Relaxed structures from a DFT study of an O vacancy holding one H in amorphous InGaZnO4 of low density (5.53 g/cm³)

They can include metastable forms and reference structures, such as a clean host or a free molecule. Learned potentials proposed many of the starting structures, and made any amorphous part.

A periodic cell (24 Ga, 1 H, 24 In, 95 O and 24 Zn atoms, charge -1), relaxed in HSE06:
168
Lattice="13.157 0 0 0 13.157 0 0 0 13.157" pbc="T T T"
O 0.314 9.528 0.034
O 10.473 9.83 0.103
O 7.9 12.296 0.077
Zn 3.548 12.926 0.274
Zn 0.454 13.097 0.259
O 8.831 4.902 0.379
In 4.849 8.455 0.431
O 3.429 1.664 0.648
O 6.513 1.746 0.635
O 2.605 4.763 0.599
Ga 9.48 13.125 0.591
Zn 5.021 2.9 0.654
In 8.035 3.071 0.772
In 2.208 10.23 0.794
O 10.814 6.892 0.926
Zn 9.477 8.379 1.025
Ga 12.041 10.209 1.04
In 6.206 11.493 0.993
In 6.904 6.21 1.157
O 12.487 11.957 1.3
O 3.166 8.525 1.538
O 4.024 11.495 1.476
O 0.72 6.329 1.609
O 5.918 4.413 1.681
In 10.571 4.8 1.696
Ga 0.129 2.426 1.798
O 11.607 2.941 2.051
O 1.078 0.883 2.228
O 5.848 7.783 2.227
O 9.909 0.25 2.288
Ga 1.993 5.247 2.336
Zn 12.321 7.185 2.336
Zn 2.738 1.922 2.476
O 11.918 9.102 2.572
O 1.404 3.489 2.744
O 8.989 3.513 2.723
O 8.168 6.343 2.734
O 1.432 10.708 2.663
O 9.068 8.99 2.887
O 6.656 10.943 2.853
Zn 10.272 2.002 3.051
O 4.31 2.798 3.226
O 3.551 5.777 3.189
Ga 4.925 4.535 3.251
In 0.2 12.413 3.272
O 11.531 5.605 3.386
In 3.994 8.034 3.388
Zn 3.588 11.831 3.375
In 7.428 8.088 3.752
Ga 10.596 9.336 3.841
O 4.929 0.067 3.933
Zn 9.683 12.572 3.989
Ga 6.452 12.169 4.147
In 8.166 4.958 4.213
O 2.004 7.956 4.177
Ga 1.747 9.834 4.258
O 3.627 10.044 4.31
O 7.913 0.033 4.473
O 2.174 12.574 4.475
Ga 4.63 1.704 4.706
O 5.981 4.955 4.712
Ga 12.293 4.79 4.847
O 10.389 10.966 4.759
O 10.21 1.362 4.897
Zn 1.444 3.212 4.894
O 1.02 5.152 4.948
O 5.609 8.206 4.888
O 12.642 2.929 5.235
O 2.892 2.029 5.403
O 8.248 6.804 5.358
O 11.021 8.434 5.386
O 0.503 10.34 5.447
Zn 12.265 11.764 5.429
Ga 1.864 6.73 5.529
In 8.208 1.69 5.615
Zn 4.932 9.92 5.74
O 6.272 11.24 5.699
O 6.019 2.157 5.764
O 8.337 3.732 5.838
Zn 5.431 6.546 5.798
Ga 2.112 0.397 5.958
Ga 11.59 1.593 6.123
O 11.502 5.511 6.319
O 3.521 6.425 6.297
Zn 12.754 8.952 6.356
In 9.97 6.976 6.496
H 0.717 0.802 6.602
Zn 10.085 10.247 6.578
O 0.704 7.468 6.718
In 6.487 3.902 6.806
O 11.602 12.937 6.828
Zn 7.14 12.183 7.056
O 8.168 0.743 7.471
O 5.959 5.808 7.598
O 4.383 10.25 7.628
O 11.825 10.239 7.578
O 2.96 13.128 7.596
O 10.897 2.11 7.737
O 8.686 11.196 7.67
In 12.985 5.944 7.807
O 9.508 8.68 7.754
O 6.821 8.515 8.041
Zn 9.868 13.076 7.981
O 8.935 5.898 8.199
In 3.612 6.016 8.312
Ga 4.239 11.98 8.28
O 5.854 12.841 8.384
Ga 7.326 6.746 8.486
O 6.64 2.967 8.61
O 1.625 5.561 8.609
O 11.483 7.155 8.553
Ga 8.234 9.694 8.612
Zn 12.242 11.815 8.618
O 0.686 2.588 8.723
Ga 5.191 9.087 8.785
Ga 12.009 2.834 8.939
Zn 11.175 8.975 8.918
In 1.598 0.792 9.018
Ga 6.932 1.149 8.959
O 11.828 4.639 9.113
O 3.88 4.277 9.349
Ga 10.444 5.818 9.265
O 3.983 7.818 9.384
Zn 1.874 3.947 9.594
O 0.623 12.296 9.609
O 10.625 12.392 9.655
O 3.638 11.785 10.046
O 6.035 9.891 10.167
O 8.168 0.674 10.298
In 5.533 3.543 10.342
O 7.162 6.935 10.308
O 8.807 9.736 10.392
O 1.453 9.274 10.505
O 5.709 1.464 10.553
O 11.534 2.269 10.63
O 11.786 9.725 10.565
O 2.638 1.464 10.688
Zn 1.805 11.261 10.732
Zn 4.198 0.362 10.788
In 10.113 0.882 10.946
Ga 2.916 8.233 10.872
O 10.044 6.097 11.027
O 1.092 4.079 11.418
In 7.311 8.758 11.446
Zn 4.895 10.819 11.409
In 10.283 10.869 11.374
Ga 13.103 8.909 11.499
O 7.094 3.943 11.625
In 8.125 5.655 11.653
O 2.67 6.627 11.744
O 12.774 7.11 11.717
Zn 12.473 3.209 11.958
In 7.027 0.699 12.065
O 4.279 3.75 12.107
O 3.627 9.434 12.098
In 2.345 2.698 12.345
O 5.212 12.542 12.346
Ga 11.24 6.34 12.383
O 10.63 12.614 12.394
Ga 3.893 5.487 12.59
In 0.92 5.784 12.713
O 1.93 12.006 12.659
O 9.14 1.622 12.847
O 5.336 6.551 12.853
O 6.241 9.805 12.916
O 11.989 4.756 13.007
O 8.06 7.501 12.963
O 0.397 1.972 13.124

A periodic cell (24 Ga, 24 In, 96 O and 24 Zn atoms), relaxed in r2SCAN:
168
Lattice="13.157 0 0 0 13.157 0 0 0 13.157" pbc="T T T"
O 0.387 9.562 0.012
O 0.478 1.853 0.105
O 10.633 9.717 0.155
Ga 9.907 13.114 0.45
O 3.768 1.771 0.509
Zn 5.36 2.98 0.507
In 5.072 8.603 0.476
Zn 3.386 12.98 0.497
O 8.652 4.53 0.582
O 2.657 4.804 0.615
O 6.748 1.636 0.696
In 2.369 10.2 0.665
In 6.602 11.713 0.665
O 10.804 6.773 0.938
Zn 9.55 8.326 1.073
Ga 12.188 10.143 1.142
In 6.966 6.097 1.245
O 4.347 11.414 1.234
In 8.497 2.509 1.359
O 3.295 8.488 1.438
O 12.364 11.955 1.446
O 0.759 6.41 1.58
Ga 13.106 2.52 1.789
O 11.379 3.134 1.849
O 5.817 4.418 1.773
In 10.254 4.953 2.006
O 9.669 0.598 2.127
O 2.397 0.222 2.179
Zn 2.894 2.049 2.29
Zn 12.348 7.162 2.328
O 6.01 7.808 2.262
Ga 1.964 5.302 2.37
O 1.443 10.63 2.479
O 7.332 11.8 2.547
O 1.395 3.457 2.618
O 11.906 9.043 2.616
O 8.354 6.235 2.792
O 9.079 9.042 2.898
In 0.628 12.55 2.913
O 12.848 1.222 3.09
Zn 3.61 11.957 3.133
Zn 10.887 1.8 3.21
O 9.041 3.427 3.17
O 3.531 5.901 3.19
Ga 4.838 4.6 3.323
In 4.004 8.095 3.366
O 4.049 2.973 3.518
O 11.492 5.782 3.488
Zn 9.177 12.416 3.539
In 7.514 8.033 3.808
Ga 10.613 9.517 3.847
O 4.796 0.164 3.915
Ga 6.449 12.548 3.978
O 3.72 10.189 4.11
O 2.057 8.182 4.242
Ga 1.769 10.068 4.232
In 8.092 4.913 4.384
O 7.895 0.391 4.49
O 10.384 11.247 4.597
O 1.964 12.127 4.61
Zn 1.378 3.199 4.657
O 1.088 5.347 4.702
Ga 4.317 1.7 4.847
O 5.932 5.006 4.773
Ga 12.363 5.063 4.913
O 5.624 8.266 4.884
O 10.545 1.256 5.011
O 0.103 10.287 5.007
O 12.702 3.258 5.316
O 6.429 11.268 5.307
O 2.495 1.773 5.363
O 8.178 6.799 5.443
Ga 1.851 6.886 5.502
O 10.776 8.695 5.503
Zn 4.987 10.06 5.571
Zn 12.202 11.749 5.699
In 8.692 1.762 5.764
Zn 5.438 6.652 5.868
Ga 1.8 0.163 5.961
O 8.211 3.709 6.035
Ga 11.959 1.743 6.079
O 5.566 2.043 6.054
O 13.102 0.263 6.174
O 3.49 6.545 6.298
Zn 12.625 9.041 6.297
O 11.546 5.78 6.382
In 9.891 7.073 6.584
Zn 9.934 10.305 6.628
In 6.223 3.813 6.747
O 0.649 7.624 6.707
Zn 6.963 12.254 6.8
O 8.077 0.673 7.418
O 11.75 10.688 7.369
O 4.489 10.311 7.503
O 5.85 5.748 7.618
O 2.643 12.957 7.61
O 11.137 1.881 7.7
O 8.362 11.114 7.704
In 12.977 6.157 7.942
O 9.446 8.764 7.854
O 6.771 8.291 7.983
O 8.953 5.893 8.215
Ga 4.138 12.005 8.246
O 5.735 12.89 8.19
In 3.598 6.059 8.297
Ga 7.261 6.549 8.545
O 0.812 2.548 8.614
O 6.71 3.055 8.581
Zn 9.112 12.7 8.601
O 1.606 5.676 8.711
Ga 5.199 9.07 8.659
Ga 7.989 9.614 8.723
Ga 6.788 1.217 8.792
O 11.418 7.205 8.825
Ga 12.138 2.817 8.864
O 11.847 4.607 9.014
Zn 12.181 11.417 9.114
In 1.54 0.733 9.209
O 3.836 4.207 9.166
Ga 10.425 5.717 9.318
O 4.003 7.871 9.367
Zn 10.697 8.857 9.355
Zn 1.896 3.946 9.516
O 10.464 12.196 9.822
O 0.539 12.258 9.876
O 6.315 9.816 9.962
O 8.284 0.764 10.069
O 3.738 11.731 10.055
In 5.478 3.578 10.225
O 5.669 1.476 10.386
O 7.173 6.611 10.396
O 8.965 9.461 10.422
O 11.8 9.9 10.546
O 11.797 2.193 10.571
O 1.498 9.294 10.55
O 2.713 1.34 10.802
Zn 1.924 11.246 10.81
In 10.296 0.896 10.874
Ga 2.992 8.279 10.897
Zn 4.303 0.282 10.98
O 10.048 5.81 11.113
Zn 5.219 10.82 11.289
O 1.236 4.011 11.362
O 7.159 3.534 11.479
In 7.425 8.446 11.464
Ga 13.091 8.954 11.488
In 10.133 10.89 11.645
O 2.738 6.67 11.746
O 12.737 7.166 11.704
In 7.23 1.23 11.847
In 8.168 5.26 11.793
Zn 12.646 3.139 11.965
O 3.851 9.496 12.012
O 4.419 3.904 12.06
O 5.744 12.573 12.099
In 2.496 2.74 12.37
Ga 11.301 6.219 12.408
O 11.28 12.785 12.364
O 9.299 1.549 12.682
Ga 3.967 5.593 12.681
In 0.984 5.801 12.661
O 1.869 12.019 12.671
O 6.527 9.807 12.799
O 12.265 4.743 12.892
O 5.448 6.624 12.905
O 8.65 11.965 12.86
O 8.201 7.281 13.026
Zn 0.061 12.915 13.015

A periodic cell (24 Ga, 1 H, 24 In, 95 O and 24 Zn atoms, charge +1), relaxed in r2SCAN:
168
Lattice="13.157 0 0 0 13.157 0 0 0 13.157" pbc="T T T"
O 0.237 9.681 0.007
O 10.441 9.856 0.177
O 8.843 4.844 0.356
In 4.873 8.477 0.405
Zn 3.675 12.9 0.384
Zn 0.396 13.062 0.359
Zn 5.036 2.855 0.594
O 2.551 4.791 0.594
Ga 9.513 13.078 0.563
O 3.431 1.643 0.678
O 6.494 1.626 0.658
In 7.973 3.036 0.785
In 2.21 10.178 0.812
O 10.79 6.896 0.852
Zn 9.437 8.332 0.999
In 6.38 11.505 0.963
In 6.897 6.17 1.132
Ga 12.01 10.285 1.118
O 0.705 6.454 1.536
O 3.174 8.494 1.505
O 4.266 11.438 1.534
O 12.435 12.02 1.62
O 5.914 4.336 1.669
In 10.536 4.788 1.664
Ga 0.065 2.457 1.786
O 11.512 2.9 1.974
Zn 12.281 7.258 2.24
O 5.902 7.817 2.209
O 9.714 0.181 2.293
O 0.997 0.939 2.402
Zn 2.689 1.99 2.438
Ga 1.931 5.368 2.353
O 1.344 3.565 2.628
O 11.875 9.144 2.591
O 8.956 3.439 2.715
O 8.188 6.227 2.708
O 1.436 10.659 2.667
O 8.99 8.974 2.822
O 7.201 11.704 2.808
Zn 10.198 1.903 2.98
O 3.58 5.89 3.093
Ga 4.903 4.602 3.219
O 11.503 5.707 3.276
O 4.038 3.005 3.398
In 4.035 8.04 3.374
Zn 3.803 11.854 3.385
In 0.405 12.344 3.421
O 4.826 0.378 3.729
Zn 9.052 12.22 3.689
In 7.476 7.933 3.769
Ga 10.499 9.391 3.803
Ga 6.407 12.689 4.135
In 8.153 4.815 4.207
O 2.036 8.086 4.2
O 3.751 10.06 4.244
Ga 1.878 9.934 4.305
O 2.286 12.353 4.505
O 1.125 5.38 4.619
Zn 1.557 3.402 4.7
O 5.989 4.938 4.684
Ga 12.376 5.012 4.705
O 10.132 10.986 4.675
O 10.568 1.328 4.769
Ga 4.434 1.854 4.799
O 7.941 0.227 4.881
O 5.671 8.218 4.907
O 12.812 3.228 5.074
O 10.976 8.453 5.316
O 0.4 10.497 5.284
O 2.637 1.986 5.415
O 8.236 6.69 5.358
O 0.082 0.288 5.474
Ga 1.893 6.845 5.524
O 5.945 11.579 5.52
Zn 5.042 9.944 5.708
Ga 12.038 1.731 5.763
Zn 5.465 6.533 5.795
Ga 1.998 0.335 5.878
O 8.325 3.626 5.883
In 8.973 1.686 6.01
O 5.632 2.077 6.07
Zn 12.66 8.961 6.126
O 11.561 5.631 6.21
O 3.538 6.491 6.273
In 9.952 7 6.468
Zn 9.979 10.385 6.501
Zn 12.954 11.747 6.629
O 0.682 7.585 6.686
In 6.433 3.778 6.793
Zn 6.981 12.437 6.83
O 11.137 1.881 7.367
O 11.773 10.398 7.535
O 8.124 0.77 7.631
O 5.902 5.723 7.571
O 4.391 10.28 7.567
O 8.36 11.17 7.625
O 2.606 12.974 7.572
O 9.486 8.792 7.651
In 12.974 5.997 7.765
H 13.028 12.724 7.946
O 6.746 8.409 7.986
O 8.924 5.919 8.143
Ga 4.126 12.013 8.218
In 3.613 5.97 8.279
O 5.709 12.941 8.312
O 1.615 5.404 8.411
Ga 7.259 6.639 8.462
O 0.673 2.445 8.615
O 11.443 7.173 8.55
Ga 8.094 9.615 8.573
Ga 11.995 2.745 8.735
O 6.719 3.06 8.71
Ga 5.13 9.071 8.729
Zn 9.056 12.618 8.717
O 11.756 4.555 8.902
Zn 11.049 8.993 8.877
Ga 6.79 1.219 8.969
In 1.379 0.605 9.212
Ga 10.426 5.772 9.209
O 3.929 7.814 9.346
Zn 12.246 11.514 9.264
O 3.841 4.252 9.366
Zn 1.86 3.821 9.494
O 10.519 12.261 9.825
O 3.607 11.79 10.024
O 6.061 9.856 10.092
O 8.182 0.565 10.239
O 7.111 6.821 10.288
O 8.816 9.645 10.329
O 0.497 12.281 10.301
In 5.504 3.578 10.382
O 11.534 2.251 10.476
O 1.433 9.293 10.535
O 11.747 9.825 10.493
O 5.698 1.47 10.577
O 2.617 1.457 10.674
Zn 4.173 0.361 10.793
Ga 2.897 8.231 10.858
In 10.168 0.887 11.042
O 10.038 6.015 10.974
Zn 1.92 11.211 10.99
O 1.079 4.039 11.333
In 7.294 8.671 11.398
Zn 4.964 10.823 11.357
Ga 13.049 8.965 11.489
In 10.14 10.85 11.517
In 8.128 5.564 11.634
O 7.052 3.861 11.746
O 2.653 6.621 11.707
O 12.739 7.159 11.671
Zn 12.484 3.182 11.848
In 7.046 0.661 12.037
O 4.246 3.738 12.129
O 3.642 9.472 12.052
Ga 11.231 6.32 12.327
O 5.247 12.52 12.319
In 2.314 2.679 12.353
O 10.823 12.626 12.489
Ga 3.855 5.492 12.61
In 0.893 5.772 12.663
O 9.103 1.574 12.811
O 5.322 6.542 12.849
O 12.013 4.734 12.929
O 8.066 7.446 12.924
O 6.3 9.803 12.891
O 1.992 12.027 12.894
O 8.069 12.137 12.975
O 0.364 1.92 13.131

A periodic cell (24 Ga, 1 H, 24 In, 95 O and 24 Zn atoms, charge +1), relaxed in HSE06:
168
Lattice="13.157 0 0 0 13.157 0 0 0 13.157" pbc="T T T"
O 0.222 9.684 0.008
O 10.433 9.856 0.173
O 8.896 4.821 0.33
In 4.847 8.491 0.408
Zn 3.676 12.903 0.383
Zn 0.422 13.072 0.386
O 6.504 1.669 0.627
Zn 5.037 2.878 0.572
O 2.55 4.796 0.574
Ga 9.479 13.078 0.564
O 3.428 1.656 0.664
In 7.992 3.05 0.754
O 10.786 6.879 0.843
In 2.174 10.176 0.819
Zn 9.439 8.318 0.998
In 6.37 11.495 0.986
In 6.842 6.186 1.121
Ga 11.995 10.285 1.12
O 0.711 6.449 1.52
O 3.171 8.533 1.521
O 4.288 11.473 1.551
O 12.453 12.01 1.626
O 5.878 4.365 1.654
In 10.545 4.774 1.662
Ga 0.072 2.467 1.781
O 11.522 2.902 1.975
Zn 12.277 7.244 2.224
O 5.874 7.824 2.204
O 9.731 0.176 2.285
Ga 1.941 5.367 2.32
O 0.999 0.944 2.39
Zn 2.695 2.012 2.425
O 1.348 3.574 2.628
O 11.851 9.135 2.581
O 8.948 3.443 2.696
O 8.128 6.202 2.686
O 1.44 10.662 2.677
O 8.977 8.937 2.829
O 7.199 11.722 2.814
Zn 10.193 1.904 2.972
O 3.565 5.89 3.093
Ga 4.89 4.604 3.215
O 11.506 5.692 3.269
O 4.05 2.999 3.401
In 4.032 8.046 3.375
Zn 3.812 11.86 3.401
In 0.424 12.352 3.411
Zn 9.052 12.232 3.689
O 4.836 0.371 3.8
In 7.46 7.903 3.754
Ga 10.482 9.381 3.798
In 8.129 4.798 4.185
O 2.062 8.09 4.225
Ga 6.42 12.683 4.159
Ga 1.892 9.937 4.31
O 3.759 10.064 4.253
O 2.278 12.359 4.501
Zn 1.539 3.417 4.714
O 5.984 4.94 4.666
Ga 12.367 5.017 4.713
O 1.107 5.383 4.659
O 10.115 10.971 4.665
O 10.552 1.357 4.774
Ga 4.429 1.871 4.82
O 7.944 0.245 4.881
O 5.67 8.196 4.897
O 12.794 3.234 5.085
O 8.261 6.671 5.316
O 10.968 8.461 5.32
O 0.423 10.483 5.292
O 2.623 1.989 5.407
O 0.078 0.289 5.453
Ga 1.895 6.841 5.535
O 6.011 11.539 5.526
Zn 5.057 9.934 5.706
Ga 12.029 1.728 5.76
Zn 5.448 6.512 5.792
Ga 1.991 0.342 5.869
O 8.303 3.613 5.86
In 8.963 1.686 6.012
O 5.583 2.13 6.115
Zn 12.671 8.95 6.107
O 11.558 5.66 6.21
O 3.534 6.48 6.291
In 9.94 6.997 6.447
Zn 9.995 10.373 6.496
Zn 12.969 11.74 6.617
O 0.683 7.577 6.693
In 6.449 3.789 6.815
Zn 6.994 12.408 6.862
O 11.147 1.859 7.37
O 11.783 10.405 7.532
O 8.129 0.766 7.634
O 5.93 5.728 7.57
O 4.411 10.278 7.574
O 8.39 11.153 7.646
O 2.616 12.98 7.558
O 9.52 8.772 7.66
In 12.974 5.99 7.762
H 13.054 12.737 7.93
O 6.769 8.42 8.018
O 8.941 5.942 8.138
Ga 4.128 12.009 8.214
In 3.596 5.976 8.287
O 5.708 12.944 8.315
O 1.612 5.39 8.392
Ga 7.272 6.643 8.474
O 0.667 2.428 8.635
O 11.493 7.155 8.609
Ga 8.142 9.595 8.582
Ga 11.99 2.727 8.739
O 6.736 3.063 8.721
Ga 5.139 9.07 8.741
Zn 9.055 12.616 8.732
Zn 11.12 8.981 8.846
O 11.744 4.535 8.867
Ga 6.8 1.224 8.97
In 1.402 0.603 9.2
Ga 10.438 5.765 9.203
O 3.919 7.816 9.336
Zn 12.246 11.535 9.263
O 3.86 4.271 9.361
Zn 1.864 3.817 9.482
O 10.522 12.263 9.836
O 3.603 11.797 10.011
O 6.019 9.828 10.137
O 8.18 0.563 10.249
O 7.141 6.833 10.295
O 0.516 12.292 10.277
In 5.513 3.585 10.377
O 8.785 9.665 10.357
O 11.511 2.247 10.48
O 1.427 9.289 10.543
O 11.754 9.819 10.494
O 5.711 1.484 10.573
O 2.625 1.454 10.664
Zn 4.188 0.366 10.772
Ga 2.893 8.232 10.852
O 10.052 5.985 10.97
Zn 1.918 11.212 10.983
In 10.159 0.88 11.051
O 1.091 4.03 11.33
In 7.275 8.675 11.412
Zn 4.941 10.825 11.376
Ga 13.047 8.956 11.494
In 10.16 10.83 11.505
In 8.148 5.583 11.646
O 2.638 6.621 11.69
O 12.739 7.158 11.693
Zn 12.494 3.17 11.84
O 7.026 3.923 11.753
In 7.031 0.656 12.038
O 4.235 3.748 12.106
O 3.621 9.466 12.06
In 2.322 2.673 12.332
Ga 11.236 6.298 12.325
O 5.23 12.532 12.306
O 10.77 12.605 12.486
Ga 3.843 5.496 12.583
In 0.892 5.763 12.651
O 9.099 1.57 12.805
O 5.284 6.569 12.847
O 12.038 4.729 12.922
O 8.04 7.434 12.929
O 6.288 9.798 12.917
O 1.995 12.013 12.905
O 8.015 12.165 13.008
O 0.38 1.926 13.134

A periodic cell (24 Ga, 1 H, 24 In, 95 O and 24 Zn atoms, charge +1), relaxed in r2SCAN:
168
Lattice="13.157 0 0 0 13.157 0 0 0 13.157" pbc="T T T"
O 0.309 1.892 0.02
O 10.447 9.844 0.18
In 4.904 8.434 0.314
Zn 3.524 12.905 0.31
Zn 0.287 13.05 0.325
O 8.777 4.875 0.378
Ga 9.496 13.148 0.576
O 6.468 1.601 0.654
O 2.582 4.788 0.662
In 2.268 10.141 0.656
In 7.88 3.08 0.825
In 6.296 11.529 0.801
O 3.287 1.569 0.858
Zn 4.921 2.714 0.904
O 10.793 6.917 0.89
Zn 9.455 8.362 1.094
Ga 12.039 10.18 1.102
In 6.945 6.207 1.159
O 3.201 8.43 1.405
O 4.122 11.399 1.37
O 0.707 6.394 1.628
O 12.366 11.936 1.575
O 6.015 4.355 1.688
In 10.515 4.817 1.672
Ga 0.045 2.439 1.838
O 11.506 2.951 2.039
O 5.934 7.864 2.14
O 9.721 0.302 2.302
Zn 12.287 7.2 2.31
O 0.865 0.872 2.451
Ga 1.903 5.279 2.487
O 1.485 10.576 2.512
O 1.329 3.503 2.642
O 11.931 9.101 2.626
O 7.004 11.167 2.617
O 8.244 6.377 2.728
Zn 2.557 1.952 2.778
O 8.908 3.507 2.757
Zn 10.188 2.032 3.046
O 9.119 9.078 2.951
O 4.377 2.786 3.147
Ga 4.961 4.535 3.237
O 3.611 5.791 3.153
In 4.048 7.983 3.28
Zn 3.765 11.758 3.251
In 0.415 12.193 3.281
O 11.456 5.673 3.352
In 7.487 8.099 3.77
Ga 10.646 9.473 3.892
O 5.006 13.148 3.856
Ga 6.58 12.171 4.029
Zn 9.677 12.562 3.959
O 2.046 8.035 4.104
In 8.195 4.973 4.233
Ga 1.867 9.873 4.182
O 3.754 10.012 4.181
O 2.218 12.194 4.439
Ga 4.677 1.636 4.606
O 1.119 5.404 4.582
O 5.999 4.96 4.719
Ga 12.413 4.973 4.739
O 7.991 13.153 4.67
O 5.642 8.171 4.821
O 10.618 11.167 4.813
O 10.416 1.353 4.884
O 2.776 1.742 4.979
O 0.303 10.389 5.035
O 12.887 3.216 5.283
O 8.262 6.809 5.381
Zn 1.687 3.536 5.524
Ga 1.878 6.875 5.488
O 10.907 8.636 5.515
O 6.42 11.09 5.503
O 0.036 0.286 5.622
In 8.395 1.718 5.679
O 6.028 2.083 5.705
Zn 4.992 9.873 5.667
Ga 1.979 0.253 5.757
Zn 5.406 6.566 5.794
Ga 11.943 1.748 5.882
O 8.358 3.741 5.893
Zn 12.351 11.738 5.961
O 11.621 5.711 6.226
O 3.509 6.672 6.323
Zn 12.706 9.037 6.261
In 9.961 7.025 6.536
H 2.711 3.994 6.629
In 6.393 3.86 6.719
O 0.697 7.618 6.686
Zn 9.995 10.292 6.655
Zn 6.99 12.268 6.848
O 11.835 10.62 7.443
O 8.069 0.756 7.491
O 4.344 10.3 7.509
O 2.607 13.064 7.495
O 11.367 1.641 7.602
O 5.864 5.751 7.567
O 8.46 11.203 7.702
In 12.979 6.081 7.833
O 9.383 8.765 7.803
O 6.696 8.409 7.892
O 5.661 12.95 8.145
O 8.894 5.879 8.15
Ga 4.071 12.027 8.165
In 3.566 5.987 8.269
Ga 7.246 6.675 8.425
O 6.505 3.023 8.586
O 11.366 7.189 8.595
Ga 7.947 9.696 8.634
Zn 9.191 12.802 8.604
O 0.78 2.61 8.72
Ga 5.112 9.084 8.66
Ga 12.081 2.759 8.829
O 1.556 5.724 8.779
Ga 6.762 1.21 8.865
O 11.755 4.559 8.879
In 1.513 0.77 9.183
Ga 10.394 5.718 9.22
Zn 12.174 11.423 9.182
Zn 10.666 8.826 9.278
O 3.963 7.839 9.355
O 3.802 4.362 9.5
Zn 1.834 4.026 9.665
O 0.572 12.258 9.814
O 10.522 12.302 9.844
O 6.227 9.939 9.901
O 3.625 11.792 9.975
O 8.202 0.673 10.152
O 7.151 6.878 10.263
O 8.923 9.622 10.349
In 5.454 3.54 10.408
O 5.69 1.423 10.493
O 1.421 9.279 10.508
O 11.73 9.844 10.526
O 11.565 2.301 10.556
Zn 4.165 0.346 10.836
O 2.609 1.422 10.823
Ga 2.88 8.193 10.835
Zn 1.857 11.236 10.835
In 10.157 0.952 11.038
O 10.025 6.03 10.988
Zn 5.002 10.801 11.244
In 7.374 8.671 11.389
O 1.073 4.053 11.486
Ga 13.046 8.928 11.463
O 7.117 3.807 11.615
In 8.095 5.569 11.629
In 10.133 10.942 11.581
O 12.741 7.128 11.683
O 2.692 6.627 11.784
In 7.066 0.747 11.983
Zn 12.473 3.196 11.967
O 3.667 9.471 11.97
O 4.293 3.648 12.252
O 5.244 12.521 12.272
Ga 11.22 6.326 12.355
In 2.312 2.692 12.509
O 10.847 12.72 12.516
Ga 3.894 5.432 12.66
O 6.257 9.817 12.713
O 1.861 12.014 12.735
O 9.062 1.628 12.814
In 0.928 5.808 12.762
O 5.386 6.483 12.817
O 8.107 7.486 12.946
O 8.097 12.184 12.91
O 11.958 4.749 13.002
O 0.253 9.6 13.141
